Relaxed structures from a DFT study of an adlayer of Cp on Rh(211)

They can include metastable forms and reference structures, such as a clean host or a free molecule. Learned potentials proposed many of the starting structures, and made any amorphous part.

A slab (C25H25Rh72), relaxed in rev-vdW-DF2 with the first 36 atoms held:
122
Lattice="10.4379 0 0 -2.0876 10.227 0 0 0 27.5" pbc="T T F"
Rh 9.394 0.852 6
Rh 7.307 2.557 6
Rh 5.219 4.261 6
Rh 3.131 5.966 6
Rh 1.044 7.67 6
Rh -1.044 9.375 6
Rh 3.479 0 6.778
Rh 1.392 1.704 6.778
Rh -0.696 3.409 6.778
Rh 7.654 5.114 6.778
Rh 5.567 6.818 6.778
Rh 3.479 8.523 6.778
Rh 5.915 0.852 7.556
Rh 3.827 2.557 7.556
Rh 1.74 4.261 7.556
Rh -0.348 5.966 7.556
Rh 8.002 7.67 7.556
Rh 5.915 9.375 7.556
Rh 0 0 8.334
Rh 8.35 1.704 8.334
Rh 6.263 3.409 8.334
Rh 4.175 5.114 8.334
Rh 2.088 6.818 8.334
Rh 0 8.523 8.334
Rh 2.436 0.852 9.112
Rh 0.348 2.557 9.112
Rh 8.698 4.261 9.112
Rh 6.611 5.966 9.112
Rh 4.523 7.67 9.112
Rh 2.436 9.375 9.112
Rh 6.959 0 9.89
Rh 4.871 1.704 9.89
Rh 2.783 3.409 9.89
Rh 0.696 5.114 9.89
Rh -1.392 6.818 9.89
Rh 6.959 8.523 9.89
Rh 9.391 0.856 10.622
Rh 3.122 5.95 10.649
Rh 1.036 7.66 10.635
Rh -1.044 9.375 10.617
Rh 7.291 2.558 10.66
Rh 5.218 4.255 10.668
Rh 1.389 1.691 11.399
Rh 9.715 3.404 11.38
Rh 7.614 5.114 11.427
Rh 5.537 6.798 11.42
Rh 1.381 10.213 11.431
Rh 3.452 8.509 11.459
Rh 5.907 0.841 12.197
Rh 3.87 2.542 12.213
Rh 1.734 4.256 12.19
Rh -0.358 5.979 12.221
Rh 7.985 7.651 12.209
Rh 5.926 9.342 12.179
Rh -0.036 8.498 12.939
Rh 8.343 10.224 12.941
Rh 8.368 1.671 13.048
Rh 4.161 5.111 13.043
Rh 2.044 6.814 12.964
Rh 6.335 3.363 13.228
Rh 0.345 2.544 13.656
Rh 8.723 4.371 13.663
Rh 2.367 0.837 13.75
Rh 4.469 7.673 13.823
Rh 6.56 5.982 13.9
Rh 2.343 9.333 13.858
Rh 7.032 8.587 14.43
Rh 4.882 10.168 14.445
Rh 2.704 3.344 14.456
Rh 0.654 5.032 14.507
Rh -1.382 6.851 14.539
Rh 4.864 1.639 14.559
C 8.601 2.064 15.11
C 3.961 5.198 15.143
C 7.409 2.952 15.225
H 9.581 2.519 15.404
C 5.378 5.109 15.509
C 3.567 6.597 15.455
C -0.092 9.957 15.522
H 7.611 3.966 15.613
H 0.846 7.931 15.641
C 1.024 9.001 15.572
H -1.13 9.636 15.565
H 2.539 6.866 15.687
C 8.306 0.828 15.844
H 3.353 4.44 15.764
H 5.77 4.183 15.871
C 4.718 7.296 15.947
C 2.47 0.997 15.986
C 6.372 2.185 15.988
C 5.844 6.357 15.98
C 2.163 9.688 16.079
H 9.117 0.22 16.227
C 3.893 0.87 16.319
C 6.992 0.917 16.386
H 1.828 1.766 16.423
H 0.552 5.934 16.608
H 4.686 8.185 16.577
H 2.989 9.197 16.583
C 0.756 4.861 16.718
H 6.657 6.438 16.692
H 6.78 8.354 16.697
H 5.8 2.714 16.76
H 8.544 6.259 16.784
H 9.078 4.094 16.939
C 8.818 7.321 16.857
C 7.828 8.39 16.991
H 6.621 0.321 17.222
H 4.278 1.4 17.195
C -0.312 4.003 17.213
C 1.941 4.462 17.485
H 2.88 5.009 17.527
C -0.543 7.704 17.742
C 8.332 9.36 17.856
H 0.337 7.112 17.978
H 9.924 0.058 18.147
C 0.206 3.111 18.125
C 1.602 3.41 18.309
C -0.835 8.93 18.321
H -0.351 2.341 18.658
H 2.266 2.912 19.015
H -0.203 9.467 19.027

A slab (C25H25Rh72), relaxed in rev-vdW-DF2 with the first 36 atoms held:
122
Lattice="10.4379 0 0 -2.0876 10.227 0 0 0 27.5" pbc="T T F"
Rh 9.394 0.852 6
Rh 7.307 2.557 6
Rh 5.219 4.261 6
Rh 3.131 5.966 6
Rh 1.044 7.67 6
Rh -1.044 9.375 6
Rh 3.479 0 6.778
Rh 1.392 1.704 6.778
Rh -0.696 3.409 6.778
Rh 7.654 5.114 6.778
Rh 5.567 6.818 6.778
Rh 3.479 8.523 6.778
Rh 5.915 0.852 7.556
Rh 3.827 2.557 7.556
Rh 1.74 4.261 7.556
Rh -0.348 5.966 7.556
Rh 8.002 7.67 7.556
Rh 5.915 9.375 7.556
Rh 0 0 8.334
Rh 8.35 1.704 8.334
Rh 6.263 3.409 8.334
Rh 4.175 5.114 8.334
Rh 2.088 6.818 8.334
Rh 0 8.523 8.334
Rh 2.436 0.852 9.112
Rh 0.348 2.557 9.112
Rh 8.698 4.261 9.112
Rh 6.611 5.966 9.112
Rh 4.523 7.67 9.112
Rh 2.436 9.375 9.112
Rh 6.959 0 9.89
Rh 4.871 1.704 9.89
Rh 2.783 3.409 9.89
Rh 0.696 5.114 9.89
Rh -1.392 6.818 9.89
Rh 6.959 8.523 9.89
Rh 9.38 0.846 10.632
Rh 7.284 2.552 10.646
Rh 5.211 4.259 10.65
Rh 1.047 7.66 10.635
Rh -1.045 9.374 10.626
Rh 3.128 5.963 10.653
Rh 3.457 0.003 11.405
Rh 1.374 1.697 11.425
Rh 9.719 3.4 11.439
Rh 7.638 5.102 11.423
Rh 5.58 6.801 11.42
Rh 3.463 8.495 11.407
Rh 5.913 0.846 12.204
Rh 3.822 2.533 12.221
Rh 1.739 4.26 12.2
Rh -0.343 5.954 12.199
Rh 5.931 9.368 12.212
Rh 8.026 7.649 12.254
Rh 8.341 1.695 12.927
Rh 0.009 8.54 12.927
Rh 8.321 10.194 12.941
Rh 6.21 3.418 13.049
Rh 4.141 5.131 12.989
Rh 2.092 6.845 13.202
Rh 2.428 9.403 13.644
Rh 4.55 7.675 13.678
Rh 2.369 0.788 13.842
Rh 0.267 2.524 13.787
Rh 8.655 4.253 13.813
Rh 6.603 5.984 13.859
Rh 2.727 3.336 14.444
Rh 4.88 10.215 14.448
Rh 0.709 5.057 14.48
Rh -1.176 6.938 14.547
Rh 6.913 8.549 14.531
Rh 4.828 1.542 14.591
C 6.154 3.438 15.139
C 1.852 7.305 15.325
C 7.597 3.268 15.423
C 1.002 0.384 15.52
C -0.102 1.335 15.535
C 5.836 4.838 15.502
H 9.311 0.979 15.622
H 8.021 2.291 15.589
H 2.692 7.994 15.564
H -1.287 9.546 15.597
C 0.489 7.812 15.697
H 5.479 2.773 15.781
H 4.833 5.131 15.81
H 0.364 8.878 15.828
C 8.118 4.492 15.919
C 2.17 1.053 16.001
C 0.405 2.588 15.984
C 7.032 5.46 15.962
C 1.941 5.972 15.959
C 1.857 2.479 16.208
H 2.892 5.489 16.182
H 7.779 7.857 16.314
H -0.213 3.336 16.458
C -0.169 6.843 16.523
H 4.926 9.555 16.528
H 2.399 9.876 16.531
C 6.578 0.349 16.578
H 2.942 0.545 16.558
C 5.131 0.521 16.645
H 8.975 4.601 16.573
C 0.713 5.692 16.631
H 7.046 6.277 16.669
C 6.986 8.469 16.806
H 5.156 7.114 16.925
H 2.335 3.046 17.017
H -0.94 7.072 17.264
H 0.591 4.908 17.378
C 5.806 7.838 17.413
C 7.144 1.307 17.472
C 4.881 1.558 17.611
H 8.205 1.452 17.65
H 8.398 9.972 17.738
C 7.479 9.394 17.808
H 3.905 1.906 17.94
C 6.11 2.031 18.088
C 5.609 8.38 18.664
H 6.242 2.846 18.799
C 6.657 9.329 18.917
H 4.783 8.153 19.336
H 6.793 9.886 19.843
